Relaxed structures: C2/m Ni3Sn4(100) on P-3m1 PtSe2(0001)

4 cells of Ni3Sn4(100) on 7 of PtSe2(0001), with [01-1] along [1-100]; the film is strained by +2.3% and −1.9% in the plane and +0.0% along its normal. The learned potential PET-MAD placed the film on the substrate, for up to three pairs of terminations. DFT then relaxed up to 6 Å on each side of the interface, with the rest of the substrate held and the rest of the film rigid, and the same atoms of each slab alone.

The interface (24 Ni, 21 Pt, 42 Se and 32 Sn atoms), relaxed in r2SCAN+rVV10:
119
Lattice="0 6.461 0 -13.056 -3.2305 0 0 0 40.32" pbc="T T F"
Se -11.186 -2.155 7.293
Se -13.051 1.076 7.293
Se -9.32 1.076 7.293
Se -5.59 1.076 7.293
Se -1.86 1.076 7.293
Se -7.455 4.306 7.293
Se -3.725 4.306 7.293
Pt -11.186 -0.001 8.598
Pt -7.455 -0.001 8.598
Pt -3.725 -0.001 8.598
Pt -13.051 3.23 8.598
Pt -9.32 3.23 8.598
Pt -5.59 3.23 8.598
Pt -1.86 3.23 8.598
Se -13.053 -1.078 9.884
Se -9.323 -1.078 9.884
Se -5.593 -1.078 9.884
Se -11.188 2.153 9.884
Se -7.458 2.153 9.884
Se -3.728 2.153 9.884
Se -1.863 5.383 9.884
Se -11.191 -2.154 12.584
Se -9.326 1.077 12.584
Se -5.595 1.077 12.584
Se -1.865 1.077 12.584
Se -7.461 4.307 12.584
Se -3.73 4.307 12.584
Se 0 4.307 12.584
Pt -11.191 0 13.887
Pt -7.461 0 13.887
Pt -3.73 0 13.887
Pt 0 0 13.887
Pt -9.326 3.231 13.887
Pt -5.595 3.231 13.887
Pt -1.865 3.231 13.887
Se -9.326 -1.077 15.189
Se -5.595 -1.077 15.189
Se -11.191 2.154 15.189
Se -7.461 2.154 15.189
Se -3.73 2.154 15.189
Se 0 2.154 15.189
Se -1.865 5.384 15.189
Se -9.343 1.035 17.707
Se -5.554 1.097 17.722
Se -7.466 4.315 17.651
Se -11.227 -2.169 17.835
Se -3.684 4.38 17.843
Se -13.04 1.065 17.911
Se -1.845 1.11 17.891
Pt -7.437 0.002 18.949
Pt -9.291 3.191 18.984
Pt -5.621 3.272 18.991
Pt -11.157 -0.024 19.137
Pt -0.007 0.005 19.184
Pt -3.74 0.069 19.151
Pt -1.859 3.26 19.2
Se -9.184 -1.174 20.35
Se -7.446 2.143 20.298
Se -5.715 -1.077 20.424
Se -11.082 2.123 20.394
Se -3.825 2.279 20.376
Se -0.072 2.108 20.62
Se -1.901 5.492 20.559
Ni -7.362 -1.078 22.181
Ni -0.841 0.536 22.257
Ni -10.821 1.396 22.485
Ni -4.182 2.699 22.512
Sn -6.553 3.173 23.115
Sn -9.7 -0.722 23.229
Sn -0.108 4.722 23.212
Sn -3.184 0.618 23.261
Sn -6.31 0.177 24.114
Sn -12.842 -1.507 24.218
Sn -9.564 2.639 24.178
Sn -3.075 4.152 24.181
Ni -7.951 -1.812 24.804
Ni -1.419 -0.251 24.907
Ni -11.24 0.587 24.877
Ni -4.71 2.181 24.911
Ni -7.27 2.239 25.527
Ni -10.519 -1.803 25.573
Ni -4.005 -0.231 25.594
Ni -0.745 3.807 25.577
Sn -8.875 0.264 26.115
Sn -2.373 1.849 26.136
Sn -12.148 2.661 26.123
Sn -5.655 4.303 26.1
Sn -8.701 3.707 27.24
Sn -11.956 -0.326 27.273
Sn -5.452 1.285 27.259
Sn -2.182 5.302 27.268
Ni -11.174 -2.652 28.12
Ni -4.646 -1.037 28.12
Ni -7.91 1.386 28.12
Ni -1.382 3.001 28.12
Sn -7.118 -0.907 28.981
Sn -0.59 0.708 28.981
Sn -10.382 1.516 28.981
Sn -3.854 3.131 28.981
Sn -10.217 -1.497 30.145
Sn -3.689 0.118 30.145
Sn -6.953 2.541 30.145
Sn -0.425 4.156 30.145
Ni -8.589 0.543 30.62
Ni -2.061 2.158 30.62
Ni -11.853 2.965 30.62
Ni -5.325 4.581 30.62
Ni -7.904 -1.869 31.407
Ni -1.376 -0.253 31.407
Ni -11.168 0.554 31.407
Ni -4.64 2.17 31.407
Sn -12.796 -1.439 32.078
Sn -6.268 0.177 32.078
Sn -9.532 2.6 32.078
Sn -3.004 4.215 32.078
Sn -9.309 -0.353 33.054
Sn -2.781 1.262 33.054
Sn -12.573 2.07 33.054
Sn -6.045 3.685 33.054

The strained slab of C2/m Ni3Sn4(100) alone (24 Ni and 32 Sn atoms), relaxed in r2SCAN+rVV10:
56
Lattice="0 6.461 0 -13.056 -3.2305 0 0 0 24" pbc="T T F"
Ni -7.512 -1.195 6.744
Ni -0.981 0.42 6.742
Ni -10.776 1.23 6.743
Ni -4.245 2.841 6.743
Sn -9.9 -0.997 7.335
Sn -3.369 0.615 7.336
Sn -6.633 3.041 7.336
Sn -0.108 4.654 7.335
Sn -12.854 -1.462 8.398
Sn -6.326 0.154 8.396
Sn -9.589 2.577 8.396
Sn -3.063 4.191 8.398
Ni -7.988 -1.853 9.137
Ni -1.46 -0.238 9.138
Ni -11.252 0.57 9.137
Ni -4.724 2.185 9.138
Ni -10.545 -1.82 9.769
Ni -4.017 -0.205 9.768
Ni -7.281 2.218 9.768
Ni -0.753 3.833 9.769
Sn -8.915 0.251 10.307
Sn -2.387 1.866 10.308
Sn -12.179 2.673 10.307
Sn -5.652 4.289 10.307
Sn -11.991 -0.334 11.484
Sn -5.463 1.282 11.484
Sn -8.727 3.705 11.484
Sn -2.199 5.32 11.484
Ni -11.199 -2.651 12.316
Ni -4.671 -1.035 12.316
Ni -7.935 1.388 12.316
Ni -1.407 3.003 12.316
Sn -7.143 -0.905 13.177
Sn -0.615 0.71 13.177
Sn -10.407 1.518 13.177
Sn -3.879 3.133 13.177
Sn -10.242 -1.496 14.341
Sn -3.714 0.12 14.341
Sn -6.978 2.542 14.341
Sn -0.45 4.158 14.341
Ni -8.614 0.544 14.816
Ni -2.086 2.159 14.816
Ni -11.877 2.967 14.816
Ni -5.349 4.582 14.816
Ni -7.928 -1.867 15.603
Ni -1.401 -0.252 15.603
Ni -11.193 0.556 15.603
Ni -4.665 2.171 15.603
Sn -12.821 -1.437 16.274
Sn -6.293 0.178 16.274
Sn -9.557 2.601 16.274
Sn -3.029 4.217 16.274
Sn -9.334 -0.351 17.25
Sn -2.806 1.264 17.25
Sn -12.598 2.072 17.25
Sn -6.07 3.687 17.25

The interface (24 Ni, 21 Pt, 42 Se and 32 Sn atoms), relaxed in r2SCAN+rVV10:
119
Lattice="0 6.461 0 -13.056 -3.2305 0 0 0 40.32" pbc="T T F"
Se -11.186 -2.155 7.251
Se -13.051 1.076 7.251
Se -9.32 1.076 7.251
Se -5.59 1.076 7.251
Se -1.86 1.076 7.251
Se -7.455 4.306 7.251
Se -3.725 4.306 7.251
Pt -11.186 -0.001 8.556
Pt -7.455 -0.001 8.556
Pt -3.725 -0.001 8.556
Pt -13.051 3.23 8.556
Pt -9.32 3.23 8.556
Pt -5.59 3.23 8.556
Pt -1.86 3.23 8.556
Se -13.053 -1.078 9.842
Se -9.323 -1.078 9.842
Se -5.593 -1.078 9.842
Se -11.188 2.153 9.842
Se -7.458 2.153 9.842
Se -3.728 2.153 9.842
Se -1.863 5.383 9.842
Se -11.191 -2.154 12.542
Se -9.326 1.077 12.542
Se -5.595 1.077 12.542
Se -1.865 1.077 12.542
Se -7.461 4.307 12.542
Se -3.73 4.307 12.542
Se 0 4.307 12.542
Pt -11.191 0 13.845
Pt -7.461 0 13.845
Pt -3.73 0 13.845
Pt 0 0 13.845
Pt -9.326 3.231 13.845
Pt -5.595 3.231 13.845
Pt -1.865 3.231 13.845
Se -9.326 -1.077 15.148
Se -5.595 -1.077 15.148
Se -11.191 2.154 15.148
Se -7.461 2.154 15.148
Se -3.73 2.154 15.148
Se 0 2.154 15.148
Se -1.865 5.384 15.148
Se -5.536 1.092 17.63
Se -7.439 4.315 17.556
Se -9.396 1.07 17.669
Se -11.323 -2.156 17.85
Se -3.609 4.299 17.834
Se -1.75 1.055 17.98
Se -0.046 4.334 17.986
Pt -7.419 0.011 18.861
Pt -9.328 3.228 18.912
Pt -5.599 3.253 18.923
Pt -11.189 0.008 19.135
Pt -3.728 -0.014 19.08
Pt -13.017 3.225 19.341
Pt -1.83 3.212 19.29
Se -9.235 -1.08 20.174
Se -7.461 2.172 20.181
Se -5.663 -1.079 20.281
Se -3.781 2.131 20.362
Se -11.061 2.126 20.488
Se -12.917 -1.052 20.743
Se -1.981 5.335 20.695
Sn -12.845 1.711 22.666
Sn -6.642 3.257 22.703
Sn -9.742 -0.815 22.776
Sn -3.373 1.043 22.798
Ni -2.315 5.21 23.128
Ni -12.254 -0.656 23.167
Ni -5.736 1.022 23.578
Ni -8.998 3.414 23.622
Sn -4.894 5.123 24.146
Sn -1.639 2.844 24.151
Sn -8.196 1.075 24.253
Sn -11.464 3.567 24.283
Sn -1.497 -0.247 25.325
Sn -11.349 0.519 25.35
Sn -7.964 -1.905 25.505
Sn -4.712 2.176 25.476
Ni -12.965 -1.47 25.832
Ni -3.113 4.211 25.822
Ni -6.371 0.119 25.912
Ni -9.68 2.51 25.925
Ni -8.978 0.162 26.686
Ni -2.391 1.843 26.693
Ni -12.235 2.617 26.696
Ni -5.648 4.234 26.723
Sn -10.634 -1.83 27.211
Sn -4.032 -0.214 27.185
Sn -7.331 2.17 27.236
Sn -0.824 3.853 27.191
Sn -7.128 -0.764 28.389
Sn -0.6 0.851 28.389
Sn -10.392 1.659 28.389
Sn -3.864 3.274 28.389
Ni -9.597 -0.652 29.199
Ni -3.069 0.963 29.199
Ni -12.861 1.771 29.199
Ni -6.333 3.386 29.199
Sn -12.066 -0.534 30.029
Sn -5.538 1.081 30.029
Sn -8.802 3.504 30.029
Sn -2.274 5.119 30.029
Sn -8.677 0.419 31.356
Sn -2.149 2.034 31.356
Sn -11.941 2.842 31.356
Sn -5.413 4.457 31.356
Ni -10.315 -1.562 31.633
Ni -3.787 0.053 31.633
Ni -7.051 2.476 31.633
Ni -0.523 4.091 31.633
Ni -12.882 -1.506 32.315
Ni -6.354 0.11 32.315
Ni -9.618 2.533 32.315
Ni -3.09 4.148 32.315
Sn -11.283 0.423 33.092
Sn -4.755 2.038 33.092
Sn -8.019 4.461 33.092
Sn -1.491 6.076 33.092

The strained slab of C2/m Ni3Sn4(100) alone (24 Ni and 32 Sn atoms), relaxed in r2SCAN+rVV10:
56
Lattice="0 6.461 0 -13.056 -3.2305 0 0 0 24" pbc="T T F"
Sn -3.394 0.756 6.75
Sn -9.922 -0.859 6.75
Sn -6.658 3.179 6.75
Sn -0.13 4.794 6.75
Ni -12.274 -0.609 7.658
Ni -5.746 1.006 7.659
Ni -9.01 3.429 7.658
Ni -2.482 5.044 7.658
Sn -8.282 1.015 8.344
Sn -1.754 2.63 8.344
Sn -11.546 3.438 8.344
Sn -5.018 5.053 8.344
Sn -8 -1.88 9.573
Sn -1.472 -0.265 9.573
Sn -11.264 0.543 9.573
Sn -4.735 2.158 9.573
Ni -12.927 -1.486 10.033
Ni -6.399 0.13 10.034
Ni -9.663 2.553 10.034
Ni -3.135 4.168 10.033
Ni -8.932 0.205 10.887
Ni -2.404 1.82 10.887
Ni -12.196 2.628 10.887
Ni -5.668 4.243 10.887
Sn -10.593 -1.829 11.354
Sn -4.065 -0.214 11.354
Sn -7.329 2.209 11.354
Sn -0.801 3.824 11.354
Sn -7.125 -0.763 12.55
Sn -0.597 0.853 12.55
Sn -10.389 1.66 12.55
Sn -3.861 3.276 12.55
Ni -9.594 -0.65 13.361
Ni -3.066 0.965 13.361
Ni -12.858 1.773 13.361
Ni -6.33 3.388 13.361
Sn -12.063 -0.533 14.19
Sn -5.535 1.082 14.19
Sn -8.799 3.505 14.19
Sn -2.271 5.121 14.19
Sn -8.674 0.42 15.517
Sn -2.146 2.036 15.517
Sn -11.938 2.843 15.517
Sn -5.41 4.459 15.517
Ni -10.313 -1.561 15.794
Ni -3.785 0.054 15.794
Ni -7.049 2.477 15.794
Ni -0.521 4.093 15.794
Ni -12.879 -1.504 16.476
Ni -6.351 0.111 16.476
Ni -9.615 2.534 16.476
Ni -3.087 4.149 16.476
Sn -11.28 0.424 17.253
Sn -4.752 2.04 17.253
Sn -8.016 4.462 17.253
Sn -1.488 6.078 17.253

The interface (24 Ni, 21 Pt, 42 Se and 32 Sn atoms), relaxed in r2SCAN+rVV10:
119
Lattice="0 6.461 0 -13.056 -3.2305 0 0 0 40.32" pbc="T T F"
Se -11.186 -2.155 7.167
Se -13.051 1.076 7.167
Se -9.32 1.076 7.167
Se -5.59 1.076 7.167
Se -1.86 1.076 7.167
Se -7.455 4.306 7.167
Se -3.725 4.306 7.167
Pt -11.186 -0.001 8.472
Pt -7.455 -0.001 8.472
Pt -3.725 -0.001 8.472
Pt -13.051 3.23 8.472
Pt -9.32 3.23 8.472
Pt -5.59 3.23 8.472
Pt -1.86 3.23 8.472
Se -13.053 -1.078 9.758
Se -9.323 -1.078 9.758
Se -5.593 -1.078 9.758
Se -11.188 2.153 9.758
Se -7.458 2.153 9.758
Se -3.728 2.153 9.758
Se -1.863 5.383 9.758
Se -11.191 -2.154 12.458
Se -9.326 1.077 12.458
Se -5.595 1.077 12.458
Se -1.865 1.077 12.458
Se -7.461 4.307 12.458
Se -3.73 4.307 12.458
Se 0 4.307 12.458
Pt -11.191 0 13.761
Pt -7.461 0 13.761
Pt -3.73 0 13.761
Pt 0 0 13.761
Pt -9.326 3.231 13.761
Pt -5.595 3.231 13.761
Pt -1.865 3.231 13.761
Se -9.326 -1.077 15.063
Se -5.595 -1.077 15.063
Se -11.191 2.154 15.063
Se -7.461 2.154 15.063
Se -3.73 2.154 15.063
Se 0 2.154 15.063
Se -1.865 5.384 15.063
Se -9.352 1.082 17.635
Se -7.488 4.29 17.644
Se -11.223 -2.152 17.672
Se -5.608 1.097 17.659
Se -1.858 1.108 17.737
Se -3.709 4.341 17.744
Se -0.027 4.315 17.72
Pt -7.5 0.004 18.913
Pt -9.35 3.233 18.948
Pt -11.176 0.006 18.963
Pt -3.733 0.041 19.008
Pt -0.01 0.015 19.027
Pt -5.645 3.227 18.975
Pt -1.845 3.26 19.063
Se -5.673 -1.061 20.238
Se -9.326 -1.08 20.287
Se -13 -1.023 20.329
Se -7.511 2.118 20.296
Se -11.192 2.162 20.283
Se -3.757 2.172 20.3
Se -1.873 5.442 20.461
Sn -0.084 3.602 22.745
Sn -6.704 -1.198 22.793
Sn -10.015 2.838 22.803
Sn -3.429 1.232 22.871
Ni -1.763 5.649 22.863
Ni -8.365 0.913 23.328
Ni -11.612 -1.582 23.437
Ni -5.103 3.349 23.505
Ni -1.178 1.636 24.134
Ni -7.695 3.284 24.143
Ni -4.42 -0.761 24.163
Ni -10.966 0.838 24.167
Sn -9.326 -1.151 24.432
Sn -6.081 1.239 24.424
Sn -12.679 2.831 24.393
Sn -2.731 3.738 24.36
Sn -12.438 -0.62 25.763
Sn -2.644 0.228 25.767
Sn -9.17 1.838 25.751
Sn -5.9 4.256 25.794
Ni -5.137 0.134 26.548
Ni -11.677 1.734 26.525
Ni -1.859 2.573 26.526
Ni -8.39 4.174 26.539
Sn -10.861 -2.419 27.402
Sn -7.604 0.031 27.395
Sn -4.319 2.437 27.404
Sn -1.074 4.869 27.391
Sn -10.663 0.58 28.563
Sn -0.871 1.388 28.563
Sn -7.399 3.003 28.563
Sn -4.135 5.426 28.563
Ni -9.052 -1.444 29.07
Ni -5.788 0.978 29.07
Ni -12.316 2.594 29.07
Ni -2.524 3.401 29.07
Ni -11.593 -1.505 29.846
Ni -8.329 0.918 29.846
Ni -5.065 3.341 29.846
Ni -1.801 5.764 29.846
Sn -6.721 -1.1 30.389
Sn -3.457 1.323 30.389
Sn -9.985 2.939 30.389
Sn -0.193 3.746 30.389
Sn -12.985 -3.031 31.597
Sn -9.721 -0.608 31.597
Sn -6.457 1.815 31.597
Sn -3.193 4.238 31.597
Ni -12.227 -0.654 32.264
Ni -2.435 0.153 32.264
Ni -8.963 1.768 32.264
Ni -5.699 4.191 32.264
Sn -4.778 -0.091 33.179
Sn -11.306 1.524 33.179
Sn -1.514 2.332 33.179
Sn -8.042 3.947 33.179

The strained slab of C2/m Ni3Sn4(100) alone (24 Ni and 32 Sn atoms), relaxed in r2SCAN+rVV10:
56
Lattice="0 6.461 0 -13.056 -3.2305 0 0 0 24" pbc="T T F"
Sn -6.73 -1.181 6.838
Sn -3.466 1.242 6.838
Sn -9.994 2.857 6.838
Sn -0.202 3.665 6.838
Ni -11.669 -1.505 7.512
Ni -8.405 0.917 7.512
Ni -5.141 3.34 7.512
Ni -1.876 5.763 7.512
Ni -4.45 -0.753 8.194
Ni -10.978 0.863 8.194
Ni -1.186 1.67 8.194
Ni -7.714 3.286 8.194
Sn -9.356 -1.174 8.484
Sn -6.092 1.248 8.484
Sn -12.62 2.864 8.484
Sn -2.828 3.671 8.484
Sn -12.464 -0.567 9.826
Sn -2.672 0.24 9.826
Sn -9.2 1.855 9.826
Sn -5.937 4.278 9.826
Ni -5.153 0.144 10.611
Ni -11.681 1.759 10.612
Ni -1.889 2.567 10.612
Ni -8.417 4.182 10.612
Sn -10.888 -2.385 11.462
Sn -7.624 0.038 11.462
Sn -4.36 2.461 11.462
Sn -1.096 4.884 11.462
Sn -4.159 -1.018 12.633
Sn -10.687 0.597 12.633
Sn -0.895 1.405 12.633
Sn -7.423 3.02 12.633
Ni -9.075 -1.428 13.14
Ni -5.811 0.995 13.14
Ni -12.339 2.61 13.14
Ni -2.547 3.418 13.14
Ni -11.617 -1.488 13.916
Ni -8.353 0.935 13.916
Ni -5.089 3.358 13.916
Ni -1.825 5.781 13.916
Sn -6.745 -1.083 14.459
Sn -3.481 1.34 14.459
Sn -10.009 2.955 14.459
Sn -0.217 3.763 14.459
Sn -13.009 -3.014 15.667
Sn -9.745 -0.591 15.667
Sn -6.481 1.832 15.667
Sn -3.217 4.255 15.667
Ni -12.251 -0.638 16.335
Ni -2.458 0.17 16.335
Ni -8.987 1.785 16.335
Ni -5.723 4.208 16.335
Sn -4.802 -0.074 17.249
Sn -11.33 1.541 17.249
Sn -1.538 2.349 17.249
Sn -8.066 3.964 17.249
